Relaxed structures from a DFT study of interstitial O near the interface of amorphous Al2O3 on amorphous InGaZn4O7

They can include metastable forms and reference structures, such as a clean host or a free molecule. Learned potentials proposed many of the starting structures, and made any amorphous part.

A periodic cell (Al52Ga11In11O156Zn44), relaxed in r2SCAN:
274
Lattice="11 0 0 0 11 0 0 0 25.5228" pbc="T T T"
Al 3.652 1.383 0.031
Zn 3.396 4.465 0.093
Zn 0.561 1.348 0.243
O 8.508 7.704 0.175
Al 10.66 4.585 0.354
Zn 10.469 7.897 0.418
Zn 5.075 8.678 0.402
Ga 6.652 0.537 0.496
Zn 2.178 7.06 0.456
O 5.339 4.317 0.628
In 7.463 5.761 0.613
O 7.001 9.748 0.586
O 3.191 8.889 0.805
Zn 8.595 2.345 1.413
O 5.986 7.2 1.438
O 2.917 5.669 1.504
O 3.966 1.877 1.706
O 10.413 1.589 1.847
O 6.868 1.388 2.123
O 7.736 4.015 2.086
O 10.817 4.491 2.147
O 0.836 7.644 2.079
In 7.721 8.443 2.124
Zn 4.45 6.511 2.418
In 5.678 3.183 2.462
Zn 1.286 5.737 2.627
O 8.747 6.662 2.64
Zn 2.338 8.931 2.655
Zn 10.704 10.927 2.821
O 9.502 9.412 2.955
O 1.657 10.716 3.028
Ga 3.042 0.975 3.051
Zn 0.319 2.802 3.182
O 4.801 4.901 3.443
Zn 10.426 7.704 3.518
O 3.765 7.923 3.634
In 8.922 4.847 3.659
O 6.922 9.558 3.675
Zn 6.325 0.564 3.825
O 2.157 2.466 3.801
O 4.396 10.989 3.811
O 5.475 2.464 4.47
O 1.88 5.493 4.489
Zn 5.217 8.974 4.467
Ga 8.641 10.018 4.614
O 10.18 3.384 4.718
O 10.28 0.179 4.812
In 3.338 3.889 4.761
O 0.891 8.392 4.822
Zn 5.684 5.783 4.928
O 9.921 6.312 5.111
Zn 2.57 7.322 5.086
O 7.527 5.025 5.289
Zn 1.011 10.338 5.263
O 7.658 0.433 5.359
O 6.346 7.409 5.62
Zn 4.339 0.619 5.672
In 0.324 4.834 5.802
O 8.915 8.659 5.827
Zn 9.433 1.582 5.922
Ga 8.122 6.876 5.944
O 2.48 0.298 6.15
In 6.459 3.26 6.216
O 4.625 4.642 6.17
O 5.008 9.791 6.229
In 10.756 7.964 6.603
O 1.83 3.601 6.662
O 3.27 7.729 6.829
Zn 6.636 10.8 6.913
Zn 1.539 1.659 7.032
O 5.433 1.471 7.082
O 8.22 2.483 7.149
Zn 5.38 8.179 7.279
Zn 2.919 9.639 7.342
O 0.814 9.545 7.391
O 0.582 6.19 7.459
O 10.727 1.5 7.594
O 8.732 6.9 7.765
Zn 4.694 5.114 8.045
O 6.269 4.044 8.249
Zn 2.367 6.816 8.231
O 6.75 9.597 8.418
Zn 9.722 2.881 8.545
Ga 1.989 3.849 8.53
Zn 4.25 1.192 8.589
O 5.595 6.766 8.563
Zn 0.08 10.843 8.617
Zn 7.004 2.335 8.789
O 2.58 2.132 8.888
Zn 7.313 5.64 8.871
O 3.867 10.309 8.928
Zn 10.246 5.743 8.956
O 3.111 5.139 9.157
In 8.349 8.518 9.184
O 8.807 4.48 9.348
O 0.404 4.013 9.41
O 9.542 10.151 9.668
O 5.705 1.388 9.949
O 2.36 7.742 9.859
O 8.573 2.047 10.065
Zn 5.699 10.232 10.072
O 1.177 10.977 10.243
O 10.43 7.165 10.26
O 7.53 7.078 10.445
Zn 5.526 7.286 10.416
In 2.853 9.617 10.683
Ga 8.58 0.375 10.805
In 2.151 1.705 10.975
Ga 8.43 3.685 11.101
Ga 1.077 7.275 11.056
Zn 3.465 5.115 11.236
O 6.609 3.913 11.344
O 4.77 8.853 11.258
O 7.216 10.318 11.306
Ga 5.419 2.483 11.387
Zn 0.412 4.407 11.368
Zn 10.8 9.997 11.399
O 3.714 3.191 11.518
Zn 8.985 6.951 11.75
O 3.482 0.32 11.816
O 9.612 4.942 11.839
O 1.698 5.778 12.042
O 4.937 6.142 11.955
O 1.198 8.824 12.043
O 9.785 0.43 12.178
O 0.73 2.672 12.155
O 9.404 8.656 12.647
Zn 6.475 5.31 12.767
O 8.454 2.641 12.869
Zn 4.736 7.847 12.986
Zn 7.743 9.581 13.011
O 5.642 1.621 13.119
Ga 10.186 1.992 13.125
Al 4.125 0.534 13.414
O 8.006 6.233 13.604
Zn 0.015 8.591 13.684
Zn 9.667 5.277 13.789
O 3.004 7.533 13.863
Zn 4.312 3.268 14.038
Al 1.994 6.074 14.005
Ga 7.114 2.424 14.102
Zn 1.579 2.684 14.133
O 6.346 8.32 14.1
O 2.723 4.431 14.204
O 0.207 6.672 14.206
O 3.204 1.665 14.296
O 6.187 4.073 14.322
O 4.231 9.981 14.326
O 0.212 1.241 14.401
O 10.518 3.718 14.383
O 7.212 10.636 14.59
O 1.242 9.62 14.832
Al 2.861 8.917 14.931
Al 7.579 7.311 14.965
Al 5.792 9.758 15.245
Al 0.369 10.995 15.544
O 7.798 1.888 15.751
O 9.061 7.813 15.833
O 9.714 10.414 15.943
Al 8.131 0.18 15.962
Al 5.893 4.775 16.043
O 4.348 5.703 15.98
O 1.809 6.01 15.957
Al 0.169 6.714 16.035
O 4.59 3.253 16.14
Al 10.753 3.764 16.102
Al 2.957 4.447 16.113
O 1.491 3.253 16.237
O 6.833 6.367 16.228
O 5.33 0.156 16.541
O 10.1 5.409 16.577
O 3.193 8.41 16.578
O 6.378 8.897 16.692
O 7.389 4.145 16.975
Al 9.734 8.961 16.962
O 0.9 0.525 17.054
Al 4.833 1.782 17.081
O 0.335 8.188 17.061
O 9.846 2.849 17.235
Al 3.517 6.502 17.384
Al 1.615 1.991 17.507
Al 7.953 2.521 17.519
Al 8.538 5.365 17.526
O 7.738 0.018 17.713
Al 6.428 7.455 17.79
Al 1.926 8.651 17.818
O 3.282 1.523 17.913
O 3.058 4.741 17.893
Al 6.082 10.243 17.969
O 6.157 2.323 18.192
O 5.031 6.546 18.415
O 7.785 6.595 18.567
O 2.427 7.197 18.616
O 9.471 9.418 18.661
O 2.221 10.032 18.832
O 1.091 2.939 18.901
O 8.777 1.896 19.097
Al 10.193 3.061 19.092
O 9.173 4.567 19.082
O 5.986 8.814 19.073
Al 8.939 0.133 19.233
Al 3.327 0.343 19.237
O 5.083 0.118 19.317
Al 2.499 4.187 19.434
Al 5.725 3.091 19.704
O 3.917 3.107 20.041
O 6.454 4.68 20.052
O 1.142 5.282 20.065
Al 8.195 5.614 20.146
Al 5.195 5.928 20.063
O 0.734 8.402 20.142
Al 10.007 8.49 20.053
O 10.685 0.235 20.236
Al 2.038 6.958 20.327
Al 1.192 10.133 20.412
O 9.349 6.978 20.463
O 3.565 5.595 20.61
Al 5.045 8.645 20.569
O 7.749 10.796 20.55
O 2.451 0.426 20.788
Al 6.098 0.345 20.851
O 10.544 3.003 20.935
O 3.313 8.348 20.977
O 5.851 2.058 21.131
O 5.857 7.151 21.181
Al 0.601 4.324 21.407
O 9.516 9.163 21.639
Al 10.766 1.396 21.654
O 5.307 9.985 21.668
Al 4.161 2.631 21.796
O 2.232 3.722 22.029
O 8.393 5.539 22.027
O 1.84 6.647 22.135
Al 9.033 7.288 22.19
Al 8.396 10.446 22.219
O 0.944 10.075 22.356
O 9.283 1.044 22.517
Al 3.299 5.343 22.483
Al 2.349 0.315 22.59
O 4.728 4.097 22.683
O 3.944 1.162 22.784
Al 2.976 8.072 22.754
O 1.074 1.623 22.935
O 6.854 0.317 23.006
O 10.838 4.783 22.952
O 7.627 7.904 23.016
O 4.209 6.826 23.148
Al 5.967 7.197 23.079
O 7.702 3.309 23.211
Al 9.038 4.548 23.302
O 10.444 7.481 23.278
Al 10.614 9.304 23.377
Al 5.074 10.566 23.393
O 3.258 9.845 23.486
Al 7.98 1.607 23.555
Al 6.168 4.14 23.686
Al 0.845 6.36 23.666
Al 1.652 3.259 23.774
O 8.952 9.906 23.897
O 2.27 5.091 24.057
O 6.503 5.787 24.148
O 5.753 8.845 24.106
O 1.951 7.864 24.243
Al 7.676 8.871 24.564
O 3.06 2.793 24.767
Al 2.12 9.594 25.014
O 5.044 0.377 25.094
O 0.417 3.176 25.126
O 9.056 4.708 25.101
O 0.294 9.536 25.088
O 8.095 1.438 25.279
O 5.935 3.278 25.257
O 0.329 6.145 25.426
O 2.183 0.362 25.468

A periodic cell (Al52Ga11In11O156Zn44), relaxed in r2SCAN:
274
Lattice="11 0 0 0 11 0 0 0 25.5228" pbc="T T T"
Zn 0.727 1.453 0.144
Zn 3.167 4.365 0.192
O 5.221 3.953 0.266
Al 10.55 4.624 0.333
O 8.581 7.708 0.264
Zn 2.229 6.997 0.404
Zn 5.08 8.726 0.376
Ga 6.607 0.477 0.492
Zn 10.536 7.88 0.492
O 7.016 9.693 0.589
O 3.188 8.851 0.797
In 7.546 5.81 0.867
Zn 8.647 2.237 1.434
O 5.949 7.158 1.372
O 3.954 1.781 1.541
O 2.899 5.645 1.545
O 10.485 1.555 1.822
O 6.862 1.312 2.128
O 7.681 3.909 2.088
O 10.723 4.507 2.149
O 0.809 7.609 2.145
In 7.734 8.471 2.151
In 5.622 3.063 2.393
Zn 4.446 6.496 2.411
Zn 1.237 5.713 2.625
Zn 2.349 8.891 2.635
O 8.514 6.569 2.686
Zn 10.732 10.89 2.78
Ga 3.062 0.938 2.917
O 1.676 10.682 2.949
O 9.527 9.366 2.983
Zn 0.338 2.778 3.146
O 4.864 4.839 3.34
Zn 10.481 7.722 3.623
O 3.775 7.89 3.631
O 2.195 2.449 3.705
In 8.919 4.763 3.672
O 6.933 9.546 3.704
Zn 6.317 0.524 3.834
O 4.387 10.963 3.767
O 5.409 2.436 4.458
O 1.907 5.466 4.468
Zn 5.209 8.957 4.459
Ga 8.665 10.024 4.631
O 10.217 3.346 4.721
In 3.372 3.845 4.708
O 10.294 0.171 4.797
Zn 5.737 5.738 4.85
O 0.926 8.39 4.891
O 9.932 6.291 5.046
Zn 2.591 7.289 5.095
O 7.549 4.974 5.303
Zn 1.015 10.338 5.278
O 7.665 0.437 5.357
Zn 4.324 0.621 5.621
O 6.364 7.37 5.59
In 0.354 4.826 5.783
O 8.947 8.638 5.807
Zn 9.454 1.586 5.92
Ga 8.142 6.858 5.92
O 2.483 0.291 6.146
O 4.637 4.656 6.107
In 6.447 3.231 6.208
O 5.012 9.786 6.21
O 1.849 3.588 6.651
In 10.763 7.971 6.665
O 3.292 7.722 6.831
Zn 6.624 10.807 6.91
Zn 1.553 1.653 7.041
O 5.415 1.46 7.057
O 8.216 2.467 7.149
Zn 5.401 8.165 7.252
Zn 2.941 9.637 7.338
O 0.594 6.176 7.443
O 0.827 9.555 7.422
O 10.734 1.503 7.592
O 8.765 6.902 7.743
Zn 4.694 5.129 7.988
O 6.255 4.039 8.226
Zn 2.381 6.812 8.229
O 6.756 9.588 8.403
Zn 9.725 2.879 8.546
Ga 1.997 3.849 8.52
O 5.611 6.761 8.548
Zn 4.258 1.199 8.585
Zn 0.086 10.858 8.634
Zn 7.017 2.351 8.797
O 2.582 2.131 8.885
Zn 7.308 5.628 8.866
O 3.877 10.313 8.925
Zn 10.251 5.734 8.953
O 3.129 5.138 9.134
In 8.356 8.518 9.183
O 8.803 4.478 9.343
O 0.411 4.02 9.404
O 9.543 10.156 9.669
O 5.715 1.397 9.942
O 2.365 7.745 9.851
O 8.583 2.053 10.075
Zn 5.703 10.231 10.065
O 10.433 7.17 10.241
O 1.182 10.988 10.256
O 7.535 7.074 10.433
Zn 5.528 7.283 10.405
In 2.857 9.621 10.681
Ga 8.58 0.378 10.808
In 2.163 1.713 10.981
Ga 1.079 7.28 11.046
Ga 8.437 3.692 11.11
Zn 3.474 5.123 11.229
O 4.774 8.85 11.248
O 6.616 3.924 11.342
O 7.217 10.315 11.302
Ga 5.426 2.491 11.385
Zn 0.422 4.416 11.369
Zn 10.803 10.008 11.409
O 3.721 3.201 11.5
Zn 8.987 6.955 11.744
O 3.504 0.326 11.804
O 9.62 4.956 11.836
O 1.706 5.791 12.039
O 4.945 6.149 11.952
O 1.201 8.826 12.033
O 0.732 2.679 12.144
O 9.781 0.437 12.185
O 9.407 8.66 12.637
Zn 6.482 5.32 12.772
O 8.461 2.66 12.882
Zn 4.741 7.858 12.986
Zn 7.745 9.586 13.015
O 5.656 1.63 13.115
Ga 10.193 2.003 13.123
Al 4.136 0.55 13.406
O 8.016 6.246 13.61
Zn 0.015 8.595 13.68
Zn 9.686 5.301 13.795
O 3.017 7.556 13.877
Al 2.01 6.097 14.016
Ga 7.119 2.433 14.115
Zn 1.582 2.714 14.134
Zn 4.321 3.282 14.056
O 6.347 8.325 14.102
O 2.741 4.457 14.214
O 0.225 6.689 14.224
O 3.205 1.689 14.267
O 6.187 4.084 14.325
O 4.236 10.003 14.322
O 0.22 1.262 14.4
O 10.548 3.742 14.373
O 7.222 10.633 14.599
O 1.238 9.636 14.805
Al 2.861 8.948 14.938
Al 7.588 7.33 14.97
Al 5.788 9.772 15.251
Al 0.377 0.008 15.532
O 7.78 1.891 15.768
O 9.055 7.857 15.845
Al 8.13 0.187 15.976
O 4.369 5.729 15.998
O 1.836 6.04 15.973
O 9.725 10.448 15.956
Al 10.765 3.78 16.097
Al 2.972 4.466 16.128
Al 5.897 4.78 16.053
Al 0.198 6.737 16.059
O 1.508 3.265 16.236
O 4.596 3.261 16.16
O 6.887 6.361 16.246
O 5.344 0.176 16.544
O 10.099 5.431 16.555
O 3.186 8.485 16.596
O 6.331 8.888 16.693
O 0.961 0.505 17.032
O 7.375 4.139 16.969
Al 9.751 8.994 16.973
Al 4.846 1.793 17.117
O 0.351 8.223 17.075
O 9.855 2.843 17.204
Al 3.512 6.531 17.398
Al 1.639 1.988 17.5
Al 7.952 2.538 17.537
Al 8.508 5.395 17.482
O 7.739 10.988 17.721
Al 6.439 7.468 17.808
O 3.296 1.523 17.942
O 3.064 4.77 17.901
Al 1.938 8.736 17.857
Al 6.073 10.243 17.972
O 6.161 2.322 18.248
O 5.034 6.573 18.432
O 7.779 6.59 18.587
O 2.425 7.249 18.615
O 9.506 9.437 18.68
O 1.098 2.945 18.88
O 2.211 10.097 18.931
O 9.167 4.557 19.015
O 8.804 1.884 19.074
Al 10.207 3.069 19.057
O 6.048 8.821 19.087
Al 8.937 0.128 19.244
O 5.079 0.097 19.327
Al 3.33 0.402 19.332
Al 2.505 4.201 19.439
Al 5.683 3.056 19.779
O 3.871 3.073 20.038
O 1.157 5.311 20.049
O 6.455 4.639 20.071
Al 8.236 5.586 20.121
Al 5.225 5.91 20.063
Al 10.044 8.495 20.063
O 0.768 8.442 20.221
O 10.692 0.248 20.318
Al 2.068 6.976 20.327
O 9.421 6.949 20.43
Al 1.218 10.179 20.535
O 3.596 5.571 20.596
Al 5.091 8.62 20.561
O 7.751 10.83 20.568
Al 6.086 0.328 20.857
O 10.518 3.049 20.881
O 2.529 0.458 20.95
O 3.38 8.305 20.958
O 5.709 1.995 21.202
O 5.928 7.131 21.179
Al 0.585 4.346 21.376
O 9.469 9.13 21.634
Al 10.682 1.481 21.668
O 5.335 9.956 21.67
Al 3.949 2.618 21.831
O 2.242 3.69 21.991
O 8.494 5.463 21.967
O 1.911 6.649 22.124
Al 9.124 7.237 22.162
Al 8.418 10.469 22.231
O 9.203 1.101 22.529
Al 3.292 5.324 22.478
O 0.951 10.081 22.468
O 4.608 4.051 22.719
Al 3.052 8.026 22.74
Al 2.263 0.371 22.82
O 0.946 1.695 22.934
O 0.097 4.748 22.999
O 6.848 0.249 23.056
O 3.823 1.291 23.091
Al 6.03 7.102 23.056
O 7.741 7.676 23.137
O 4.281 6.77 23.151
O 10.511 7.463 23.25
O 7.393 3.26 23.38
Al 10.636 9.267 23.437
O 3.358 9.738 23.446
Al 5.147 10.376 23.422
Al 8.234 4.808 23.528
Al 7.903 1.605 23.594
Al 0.879 6.322 23.644
Al 1.375 3.417 23.73
Al 5.825 3.951 23.923
O 8.966 9.866 23.896
O 2.332 5.132 24.082
O 6.604 5.572 24.053
O 5.853 8.727 24.084
O 1.996 7.826 24.224
Al 7.74 8.79 24.587
O 2.614 2.776 24.928
Al 2.151 9.523 24.959
O 5.02 0.127 25.115
O 2.198 0.321 25.08
O 5.357 2.611 25.082
O 0.145 3.185 25.112
O 0.324 9.457 25.139
Al 3.733 1.441 25.184
O 8.932 4.83 25.155
O 8.048 1.406 25.312
O 0.345 6.132 25.441

A periodic cell (Al52Ga11In11O156Zn44), relaxed in r2SCAN:
274
Lattice="11 0 0 0 11 0 0 0 25.5228" pbc="T T T"
Al 3.608 1.339 0.039
Zn 3.562 4.389 0.047
Zn 0.536 1.32 0.219
O 5.523 3.868 0.157
O 8.543 7.712 0.165
Al 10.723 4.547 0.337
Zn 4.976 8.933 0.319
Zn 2.24 6.989 0.408
Zn 10.52 7.878 0.446
Ga 6.655 0.479 0.525
In 7.642 5.715 0.562
O 6.963 9.68 0.603
O 3.109 8.911 0.788
O 5.252 7.165 1.121
Zn 8.616 2.308 1.434
O 2.801 5.488 1.43
O 3.939 1.866 1.694
O 10.419 1.573 1.837
O 6.452 6.82 1.918
O 6.87 1.377 2.111
O 7.788 4.008 2.056
O 10.817 4.434 2.129
O 0.898 7.62 2.079
In 7.871 8.465 2.13
In 5.697 3.221 2.272
Zn 4.099 6.458 2.517
Zn 1.234 5.707 2.619
Zn 2.341 8.944 2.643
O 8.992 6.694 2.65
Zn 10.752 10.952 2.85
O 9.571 9.443 2.966
O 1.68 10.718 3.049
Ga 3.06 0.973 3.071
Zn 0.339 2.78 3.182
O 4.772 4.856 3.328
Zn 10.501 7.716 3.547
In 8.975 4.85 3.642
O 6.968 9.584 3.629
O 3.736 7.952 3.69
O 2.159 2.439 3.831
O 4.415 10.999 3.829
Zn 6.317 0.642 3.855
O 5.539 2.53 4.36
Zn 5.3 8.938 4.435
O 1.904 5.483 4.474
Ga 8.647 10.035 4.611
O 10.205 3.369 4.715
In 3.386 3.858 4.714
O 10.288 0.189 4.831
Zn 5.735 5.75 4.771
O 0.875 8.375 4.871
Zn 2.553 7.322 5.13
O 7.544 5.017 5.228
O 9.936 6.271 5.188
Zn 0.976 10.309 5.316
O 7.67 0.454 5.355
O 6.337 7.368 5.565
Zn 4.301 0.501 5.71
In 0.361 4.812 5.811
O 8.902 8.645 5.791
Zn 9.442 1.605 5.917
Ga 8.115 6.859 5.922
O 4.655 4.676 6.093
O 2.451 0.235 6.206
In 6.463 3.253 6.163
O 5.097 9.755 6.197
In 10.71 7.917 6.639
O 1.859 3.587 6.673
O 3.258 7.746 6.865
Zn 6.66 10.808 6.911
O 5.404 1.472 7.025
Zn 1.551 1.656 7.045
O 8.217 2.494 7.14
Zn 5.354 8.155 7.241
O 0.749 9.513 7.433
Zn 2.817 9.606 7.439
O 0.604 6.164 7.487
O 10.732 1.505 7.601
O 8.735 6.918 7.754
Zn 4.702 5.134 7.971
O 6.272 4.056 8.198
Zn 2.366 6.794 8.256
O 6.768 9.64 8.438
Zn 9.724 2.882 8.546
Ga 2.004 3.845 8.539
O 5.606 6.774 8.542
Zn 4.26 1.191 8.567
Zn 0.054 10.855 8.636
Zn 7.008 2.361 8.775
O 2.59 2.126 8.895
Zn 7.316 5.639 8.855
O 3.861 10.311 8.929
Zn 10.266 5.73 8.978
O 3.149 5.129 9.142
In 8.343 8.525 9.177
O 8.811 4.484 9.341
O 0.423 4.004 9.431
O 9.532 10.151 9.694
O 5.708 1.406 9.925
O 2.373 7.741 9.873
O 8.573 2.053 10.063
Zn 5.706 10.242 10.075
O 1.179 10.975 10.248
O 10.44 7.164 10.266
O 7.533 7.08 10.437
Zn 5.526 7.288 10.4
In 2.859 9.62 10.699
Ga 8.573 0.387 10.819
In 2.153 1.706 10.976
Ga 8.435 3.688 11.101
Ga 1.084 7.278 11.068
Zn 3.478 5.117 11.226
O 6.612 3.917 11.332
O 4.779 8.855 11.252
O 7.197 10.358 11.337
Ga 5.422 2.485 11.378
Zn 0.424 4.406 11.387
Zn 10.797 9.997 11.408
O 3.719 3.195 11.524
Zn 8.986 6.956 11.744
O 3.494 0.327 11.813
O 9.618 4.945 11.836
O 4.945 6.148 11.945
O 1.711 5.78 12.047
O 1.202 8.828 12.052
O 9.79 0.439 12.183
O 0.739 2.668 12.165
O 9.408 8.658 12.649
Zn 6.479 5.312 12.76
O 8.456 2.647 12.867
Zn 4.741 7.85 12.981
Zn 7.746 9.583 13.014
O 5.646 1.627 13.113
Ga 10.188 1.997 13.133
Al 4.133 0.538 13.412
O 8.008 6.237 13.6
Zn 0.016 8.593 13.693
Zn 9.671 5.285 13.789
O 3.013 7.534 13.868
Zn 4.311 3.272 14.028
Al 2.006 6.075 14.013
Ga 7.115 2.427 14.099
Zn 1.584 2.681 14.139
O 6.348 8.324 14.094
O 2.724 4.43 14.214
O 0.219 6.673 14.215
O 3.208 1.664 14.295
O 6.186 4.077 14.316
O 4.233 9.983 14.321
O 0.21 1.247 14.414
O 10.519 3.723 14.38
O 7.214 10.639 14.591
O 1.245 9.625 14.836
Al 2.864 8.921 14.934
Al 7.576 7.314 14.961
Al 5.793 9.761 15.239
Al 0.37 10.998 15.552
O 7.803 1.891 15.747
O 9.05 7.819 15.835
O 9.716 10.415 15.946
Al 8.134 0.182 15.961
Al 5.893 4.774 16.039
O 4.346 5.698 15.993
O 1.821 6.011 15.973
Al 0.183 6.711 16.042
O 4.589 3.25 16.136
Al 10.754 3.765 16.099
Al 2.964 4.436 16.127
O 1.491 3.254 16.244
O 6.825 6.37 16.22
O 5.326 0.159 16.533
O 10.101 5.412 16.57
O 3.191 8.414 16.582
O 6.367 8.897 16.686
O 7.392 4.15 16.963
Al 9.731 8.961 16.965
O 0.898 0.53 17.064
Al 4.83 1.782 17.081
O 0.332 8.188 17.062
O 9.849 2.852 17.232
Al 3.507 6.494 17.392
Al 1.611 1.997 17.518
Al 7.956 2.528 17.511
Al 8.537 5.374 17.514
O 7.735 0.015 17.709
Al 6.418 7.456 17.784
Al 1.924 8.651 17.819
O 3.279 1.53 17.92
O 3.064 4.727 17.913
Al 6.076 10.243 17.957
O 6.16 2.328 18.183
O 5.021 6.555 18.424
O 7.779 6.6 18.555
O 2.417 7.195 18.619
O 9.474 9.426 18.665
O 2.211 10.03 18.834
O 1.089 2.936 18.916
O 8.775 1.901 19.089
Al 10.191 3.069 19.09
O 9.171 4.574 19.07
O 5.982 8.82 19.066
Al 8.937 0.138 19.228
Al 3.32 0.342 19.237
O 5.081 0.132 19.296
Al 2.509 4.182 19.466
Al 5.734 3.091 19.698
O 6.452 4.684 20.035
O 3.936 3.097 20.077
O 1.136 5.285 20.064
Al 8.182 5.613 20.131
Al 5.191 5.925 20.066
Al 9.993 8.501 20.065
O 0.721 8.402 20.153
O 10.671 0.243 20.255
Al 2.022 6.956 20.329
Al 1.18 10.135 20.419
O 9.323 6.99 20.46
O 7.752 10.804 20.547
O 3.57 5.572 20.623
Al 5.039 8.634 20.558
Al 6.096 0.344 20.821
O 2.449 0.412 20.787
O 10.52 3.018 20.935
O 3.31 8.329 20.975
O 5.894 2.061 21.125
O 5.855 7.149 21.181
Al 0.584 4.335 21.41
O 9.508 9.182 21.65
O 5.298 9.989 21.632
Al 10.74 1.416 21.663
Al 4.239 2.625 21.826
O 2.21 3.737 22.024
O 8.384 5.506 22.003
O 1.836 6.632 22.137
Al 9.025 7.258 22.188
Al 8.385 10.477 22.223
O 0.937 10.065 22.366
O 9.236 1.11 22.531
Al 3.289 5.326 22.497
Al 2.345 0.31 22.583
O 3.968 1.134 22.764
O 4.721 4.075 22.787
Al 2.973 8.057 22.751
O 1.069 1.616 22.915
O 10.807 4.782 22.95
O 6.825 0.325 22.998
O 7.632 7.886 23.012
Al 5.965 7.199 23.083
O 4.211 6.814 23.154
Al 8.985 4.518 23.291
O 10.435 7.47 23.263
O 7.551 3.35 23.387
Al 10.583 9.292 23.36
Al 5.068 10.572 23.35
O 3.252 9.832 23.477
Al 7.901 1.636 23.562
Al 0.828 6.342 23.66
Al 1.669 3.246 23.762
O 8.923 9.924 23.896
Al 6.032 4.188 23.981
O 2.28 5.073 24.073
O 5.761 8.884 24.057
O 6.546 5.846 24.197
O 1.938 7.849 24.234
Al 7.669 8.854 24.548
O 3.07 2.731 24.722
Al 2.064 9.574 24.986
O 5.032 0.348 25.115
O 0.442 3.138 25.107
O 9.123 4.645 25.079
O 0.253 9.52 25.073
O 8.026 1.448 25.288
O 2.147 0.335 25.442
O 0.326 6.133 25.421
